Relaxed surfaces of GaB4As5 (I-4)

Miller indices refer to the conventional cell with roughly a = 7.8 Å, c = 5.0 Å. A slab's termination, or an adsorbate's site, needn't be the most stable one. Unless it was free, the lattice is the bulk crystal's, which may come from another functional.

A (120) slab (30 As, 24 B and 6 Ga atoms), relaxed in r2SCAN:
60
Lattice="4.9698 0 0 0 17.5064 0 0 0 23.0132" pbc="T T F"
As 3.422 0.098 6.687
As 3.945 10.2 6.952
As 4.01 14.312 6.963
As 3.724 3.514 7.133
As 3.647 6.948 7.152
Ga 2.788 12.272 7.318
B 2.695 1.803 7.541
B 2.758 15.849 7.499
B 2.73 8.69 7.607
B 2.681 5.214 7.685
Ga 4.81 -0.001 8.72
As 1.002 5.279 8.716
B 4.947 7.074 8.844
As 1.267 1.899 8.934
B 4.933 3.501 8.894
As 1.188 8.757 8.911
B 4.884 10.461 8.88
B 4.918 14.006 8.893
As 1.302 15.619 8.905
As 1.03 12.241 8.956
As 3.533 10.529 10.484
Ga 2.462 5.255 10.628
As 3.842 7.173 10.614
B 2.467 8.748 10.621
B 2.41 12.309 10.567
As 3.66 14.017 10.594
B 2.412 1.747 10.716
As 3.811 3.325 10.664
B 2.391 15.725 10.699
As 3.505 17.492 10.739
B 4.876 0.03 12.314
As 1.326 12.431 12.349
B 4.897 14.009 12.297
As 1.021 15.77 12.274
As 1.175 1.739 12.419
B 4.895 3.447 12.447
B 4.952 7.008 12.392
As 1.357 8.583 12.399
Ga 4.947 10.5 12.385
As 1.048 5.227 12.53
As 3.786 0.137 14.108
B 2.433 1.75 14.121
As 3.515 3.515 14.058
B 2.399 5.295 14.133
As 3.673 6.999 14.102
B 2.448 12.255 14.119
As 3.752 13.857 14.08
B 2.462 8.682 14.169
As 3.487 10.477 14.297
Ga 2.325 15.757 14.293
B 0.196 10.542 15.328
B 0.245 7.066 15.406
B 0.21 13.953 15.472
B 0.273 17.413 15.514
Ga 0.303 3.484 15.695
As 1.162 8.807 15.862
As 1.239 12.242 15.88
As 1.525 1.443 16.05
As 1.46 5.556 16.061
As 0.938 15.658 16.326

A (312) slab (30 As, 24 B and 6 Ga atoms), relaxed in r2SCAN with the first 20 atoms held:
60
Lattice="6.0681 0 0 1.9979 14.3115 0 0 0 23.085" pbc="T T F"
As 5.148 3.625 10.478
As 3.043 6.227 10.647
B 7.025 11.465 10.627
B 1.03 2.913 10.665
B 5.083 5.706 10.697
Ga 3.015 8.592 10.67
As 6.856 9.388 10.702
As 5.032 12.17 10.67
B 4.991 14.284 10.692
As 1.085 0.817 10.853
As 2.095 12.218 12.232
As 4.061 0.507 12.401
Ga 4.033 2.873 12.424
B 1.975 5.746 12.381
As 6.05 6.451 12.424
B 6.009 8.565 12.445
B 4.046 11.506 12.419
As 1.806 3.669 12.456
B 2.031 14.298 12.45
As 4.1 9.409 12.607
As 1.238 0.777 6.683
As 5.029 3.143 6.97
As 2.632 6.503 7.053
As 6.977 9.283 7.131
As 5.025 12.185 7.168
Ga 4.785 5.497 7.371
B 0.866 2.583 7.541
B 2.718 8.478 7.607
B 6.796 11.251 7.649
B 4.83 14.206 7.579
As 4.134 9.351 8.696
Ga 0.104 0.086 8.778
B 4.013 2.901 8.867
As 2.028 3.583 8.911
B 1.981 5.695 8.932
B 6.04 8.601 8.931
B 4.067 11.405 8.915
As 2.07 12.014 8.896
As 3.901 0.816 8.989
As 6.128 6.518 9.071
As 3.11 6.491 14.023
B 2.984 0.013 14.134
As 1.028 0.753 14.14
B 0.978 2.86 14.214
B 5.072 5.788 14.191
B 3.034 8.56 14.185
As 7.086 9.126 14.18
As 4.851 12.283 14.176
Ga 7.118 11.51 14.299
As 5.159 3.688 14.403
B 3.866 2.63 15.471
B 5.698 8.461 15.501
B 3.69 11.382 15.538
B 7.909 14.158 15.491
Ga 1.734 5.555 15.744
As 4.056 0.642 15.876
As 3.912 9.359 15.992
As 2.005 3.193 16.071
As 5.631 6.541 16.141
As 2.109 12.334 16.375

A (130) slab (50 As, 40 B and 10 Ga atoms), relaxed in r2SCAN:
100
Lattice="4.9698 0 0 0 24.7578 0 0 0 26.3189" pbc="T T F"
As 0.906 23.298 7.213
As 4.811 12.389 7.368
As 1.172 2.138 7.484
As 1.503 5.418 7.729
As 4.101 17.379 7.694
B 0.163 0.349 7.829
As 2.764 13.893 7.786
B 0.274 3.828 8.173
Ga 2.973 19.487 8.18
As 1.635 9.585 8.306
B 2.83 15.826 8.262
Ga 0.403 7.499 8.361
As 4.013 21.816 8.379
B 2.428 23.189 8.691
As 3.425 0.281 8.785
B 0.348 11.153 8.918
B 1.126 13.017 8.91
B 2.461 2.063 9.197
As 3.711 3.713 9.487
B 0.302 14.269 9.623
As 1.305 16.036 9.596
B 0.026 17.717 9.647
B 2.455 5.426 9.667
As 1.165 19.514 9.9
As 3.598 7.199 9.983
B 2.553 8.999 10.151
B 0.058 21.29 10.162
As 3.952 10.602 10.423
Ga 2.324 12.357 10.532
As 1.411 22.84 10.45
Ga 0.011 -0.001 10.647
As 1.381 1.906 10.969
As 3.857 14.19 11.073
B 0.024 3.469 11.185
As 1.115 5.259 11.267
B 2.594 15.819 11.269
As 3.657 17.609 11.267
B 2.521 19.35 11.548
B 0.011 7.021 11.6
As 3.771 21.023 11.836
As 1.28 8.715 11.879
B 4.968 10.387 12.23
B 2.515 22.705 12.185
As 3.586 24.473 12.542
As 1.122 12.115 12.588
B 2.494 1.484 12.725
B 0.034 13.863 12.805
As 3.887 3.044 12.932
As 1.435 15.428 12.983
Ga 2.499 4.952 13.159
Ga 0.065 17.33 13.159
As 1.435 19.233 13.335
As 3.887 6.859 13.387
B 0.034 20.798 13.514
B 2.494 8.42 13.594
As 1.122 22.546 13.731
As 3.586 10.188 13.777
B 2.515 11.956 14.134
B 4.968 24.274 14.089
As 1.28 1.188 14.44
As 3.771 13.638 14.483
B 0.011 2.882 14.719
B 2.521 15.311 14.771
B 2.594 18.842 15.05
As 1.115 4.644 15.052
B 0.024 6.434 15.134
As 3.657 17.052 15.052
As 3.857 20.471 15.246
As 1.381 7.997 15.35
Ga 0.011 9.904 15.671
Ga 2.324 22.304 15.787
As 1.411 11.821 15.868
As 3.952 24.059 15.896
B 2.553 0.905 16.168
B 0.058 13.371 16.157
As 3.598 2.704 16.336
As 1.165 15.147 16.419
B 2.455 4.477 16.652
B 0.026 16.944 16.672
As 1.305 18.625 16.723
B 0.302 20.392 16.696
As 3.711 6.19 16.832
B 2.461 7.84 17.122
B 1.126 21.644 17.409
B 0.348 23.508 17.401
As 3.425 9.623 17.534
B 2.428 11.472 17.627
As 4.013 12.845 17.94
As 1.635 0.318 18.013
Ga 0.403 2.404 17.958
B 0.274 6.075 18.146
Ga 2.973 15.174 18.138
B 2.83 18.835 18.057
B 0.163 9.554 18.49
As 2.764 20.768 18.533
As 1.503 4.485 18.59
As 4.101 17.282 18.625
As 1.172 7.765 18.835
As 4.811 22.272 18.951
As 0.906 11.363 19.106

A (100) slab (30 As, 24 B and 6 Ga atoms), relaxed in r2SCAN with the first 24 atoms held:
60
Lattice="7.8291 0 0 0 9.9396 0 0 0 25.6837" pbc="T T F"
As 0 1.242 10.885
Ga 3.915 2.485 10.885
As 0 6.212 10.885
Ga 3.915 7.455 10.885
As 5.619 3.88 11.747
B 1.513 4.958 11.665
As 5.619 8.85 11.747
B 1.513 9.928 11.665
B 7.048 2.497 12.398
B 7.048 7.466 12.398
As 3.052 1.09 12.589
As 3.052 6.06 12.589
As 0.862 3.575 13.094
As 0.862 8.545 13.094
B 4.695 0.012 13.286
B 4.695 4.981 13.286
As 6.124 1.395 13.937
As 6.124 6.365 13.937
B 2.401 2.473 14.018
B 2.401 7.443 14.018
Ga 0 0 14.799
As 3.915 3.727 14.799
Ga 0 4.97 14.799
As 3.915 8.697 14.799
As 3.615 8.339 7.183
Ga 7.523 0.716 7.421
As 1.896 1.53 7.658
As 1.856 6.577 7.75
B 6.062 2.023 8.104
B 5.166 7.631 8.228
As 7.076 3.65 8.538
B 3.032 9.905 8.491
As 6.945 8.568 8.606
B 2.95 5.359 8.861
As 4.707 1.037 9.199
As 4.856 5.915 9.154
B 0.828 2.471 9.29
B 0.755 7.489 9.357
As 2.199 3.876 10.031
B 6.374 4.888 10.108
As 2.176 8.856 10.053
B 6.31 9.933 10.122
B 5.367 2.401 15.576
As 1.742 6.367 15.63
B 5.437 7.452 15.562
As 1.714 1.393 15.654
B 3.162 5.001 16.327
B 3.086 9.929 16.394
As 6.889 3.428 16.524
As 7.038 8.495 16.487
B 0.965 2.871 16.826
As 4.667 1.165 17.147
As 4.8 6.084 17.076
B 0.882 7.421 17.19
B 6.578 5.146 17.451
B 5.683 9.479 17.584
As 2.059 4.092 17.935
As 2.021 8.982 18.024
Ga 4.223 8.171 18.263
As 0.299 5.854 18.496
